Relaxed crystal structures

Sr12Ga14O33 (I-4), relaxed in HSE06:
{"group": "I-4", "cell": {"a": 12.661, "c": 12.541}, "sites": [["Sr", "4e", 0, 0, 0.1793], ["Sr", "4f", 0, 0.5, 0.9839], ["Sr", "8g", 0.1361, 0.7548, 0.8774], ["Sr", "8g", 0.2459, 0.8908, 0.6223], ["Ga", "8g", 0.0142, 0.7679, 0.642], ["Ga", "8g", 0.9829, 0.2685, 0.1089], ["Ga", "2b", 0, 0, 0.5], ["Ga", "2c", 0, 0.5, 0.25], ["Ga", "8g", 0.8735, 0.7494, 0.8745], ["O", "8g", 0.1478, 0.7142, 0.6816], ["O", "8g", 0.0565, 0.8931, 0.5804], ["O", "8g", 0.9659, 0.8056, 0.7773], ["O", "8g", 0.8461, 0.2225, 0.075], ["O", "8g", 0.9435, 0.4035, 0.157], ["O", "8g", 0.036, 0.3064, 0.9748], ["O", "8g", 0.9319, 0.6816, 0.564], ["O", "8g", 0.0685, 0.1939, 0.1931], ["O", "2a", 0, 0, 0]]}

Sr12Ga14O33 (P1), relaxed in HSE06:
{"group": "P1", "cell": {"a": 10.967, "b": 10.915, "c": 10.937, "alpha": 109.2, "beta": 109.28, "gamma": 109.83}, "sites": [["Sr", "1a", 0.178, 0.19, 0.988], ["Sr", "1a", 0.8052, 0.8109, -0.0046], ["Sr", "1a", 0.4502, 0.9671, 0.4768], ["Sr", "1a", -0.0136, 0.492, 0.4935], ["Sr", "1a", 0.5836, -0.0134, 0.8725], ["Sr", "1a", 0.0895, 0.7031, 0.1004], ["Sr", "1a", 0.9513, 0.8474, 0.6056], ["Sr", "1a", 0.224, 0.3397, 0.3706], ["Sr", "1a", 0.4799, 0.8527, 0.1305], ["Sr", "1a", 0.7001, 0.3521, 0.8541], ["Sr", "1a", 0.0956, 0.2402, 0.6324], ["Sr", "1a", 0.5852, 0.4494, 0.347], ["Ga", "1a", 0.3821, 0.6306, 0.7766], ["Ga", "1a", 0.8322, 0.5952, 0.2055], ["Ga", "1a", 0.3072, 0.0985, 0.7408], ["Ga", "1a", 0.3397, 0.5636, 0.2398], ["Ga", "1a", 0.2328, 0.0344, 0.1734], ["Ga", "1a", 0.8064, 0.1002, 0.74], ["Ga", "1a", 0.8737, 0.1368, 0.2784], ["Ga", "1a", 0.8396, 0.5939, 0.7046], ["Ga", "1a", 0.4634, 0.4714, -0.0088], ["Ga", "1a", 0.7224, 0.2224, 0.4932], ["Ga", "1a", 0.5887, 0.7234, 0.6133], ["Ga", "1a", 0.0818, -0.0332, 0.3633], ["Ga", "1a", 0.2144, 0.8435, 0.8632], ["Ga", "1a", 0.9628, 0.3474, 0.115], ["O", "1a", 0.3578, 0.7988, 0.8467], ["O", "1a", 0.9264, 0.5019, 0.1251], ["O", "1a", 0.1336, 0.0049, 0.5551], ["O", "1a", 0.4342, 0.5756, 0.4254], ["O", "1a", 0.4449, 0.6126, 0.9451], ["O", "1a", 0.645, 0.4846, 0.0391], ["O", "1a", 0.3167, 0.2804, 0.8348], ["O", "1a", 0.4278, 0.481, 0.1465], ["O", "1a", 0.5559, 0.7235, 0.768], ["O", "1a", 0.9245, 0.7787, 0.2144], ["O", "1a", 0.2244, -0.0007, 0.8279], ["O", "1a", 0.1524, 0.3936, 0.1498], ["O", "1a", 0.2553, 0.8835, 0.0522], ["O", "1a", 0.8182, 0.1922, 0.926], ["O", "1a", 0.0402, 0.1165, 0.3631], ["O", "1a", 0.7418, 0.6842, 0.6243], ["O", "1a", 0.5496, 0.0616, 0.3463], ["O", "1a", 0.7412, 0.2067, 0.6614], ["O", "1a", 0.8779, 0.2315, 0.4573], ["O", "1a", 0.7534, 0.4127, 0.5328], ["O", "1a", 0.2293, -0.0262, 0.3168], ["O", "1a", 0.6321, 0.9141, 0.646], ["O", "1a", 0.9612, 0.3091, 0.2655], ["O", "1a", 0.0238, 0.6915, 0.7161], ["O", "1a", 0.2199, 0.4686, 0.6079], ["O", "1a", 0.8441, 0.6014, 0.3755], ["O", "1a", 0.4692, 0.0995, 0.7354], ["O", "1a", 0.3343, 0.7255, 0.2402], ["O", "1a", 0.3474, 0.2337, 0.2462], ["O", "1a", 0.966, 0.0949, 0.7337], ["O", "1a", 0.7116, -0.0198, 0.1092], ["O", "1a", 0.8434, 0.5944, 0.8695], ["O", "1a", 0.0449, -0.009, 0.0474]]}

Ga2O3 (C2/m), relaxed in HSE06:
{"group": "C2/m", "cell": {"a": 10.061, "b": 5.874, "c": 14.065, "beta": 89.17}, "sites": [["Ga", "4i", 0.6463, 0, 0.3396], ["Ga", "4f", 0.25, 0.25, 0.5], ["Ga", "4i", 0.8313, 0, 0.161], ["Ga", "8j", 0.5776, 0.2551, 0.1591], ["Ga", "4i", 0.0019, 0, 0.3773], ["Ga", "4i", 0.3324, 0, 0.0485], ["Ga", "4i", 0.3202, 0, 0.2923], ["O", "4i", -0.0054, 0, 0.2413], ["O", "4i", 0.6624, 0, 0.0868], ["O", "4i", 0.3211, 0, 0.4212], ["O", "4i", 0.1612, 0, 0.0926], ["O", "4i", 0.5018, 0, 0.2467], ["O", "4i", 0.8216, 0, 0.416], ["O", "8j", 0.9146, 0.245, 0.0931], ["O", "8j", 0.736, 0.2288, 0.2451], ["O", "8j", 0.5944, 0.2489, 0.4151]]}

Ga2O3 (C2/c), relaxed in HSE06:
{"group": "C2/c", "cell": {"a": 8.269, "b": 8.248, "c": 12.954, "beta": 110.18}, "sites": [["Ga", "4c", 0.25, 0.25, 0], ["Ga", "8f", 0.3187, -0.0137, 0.1592], ["Ga", "8f", 0.0696, 0.233, 0.1563], ["Ga", "4e", 0, 0.8711, 0.25], ["Ga", "8f", 0.1577, 0.6105, 0.0832], ["O", "8f", 0.3217, 0.2345, 0.1638], ["O", "8f", 0.0984, 0.005, 0.1752], ["O", "8f", 0.3396, 0.7482, 0.1697], ["O", "8f", 0.0742, 0.4798, 0.175], ["O", "8f", 0.0137, 0.257, 0.0028], ["O", "8f", 0.2578, 0.0125, 0.0043]]}
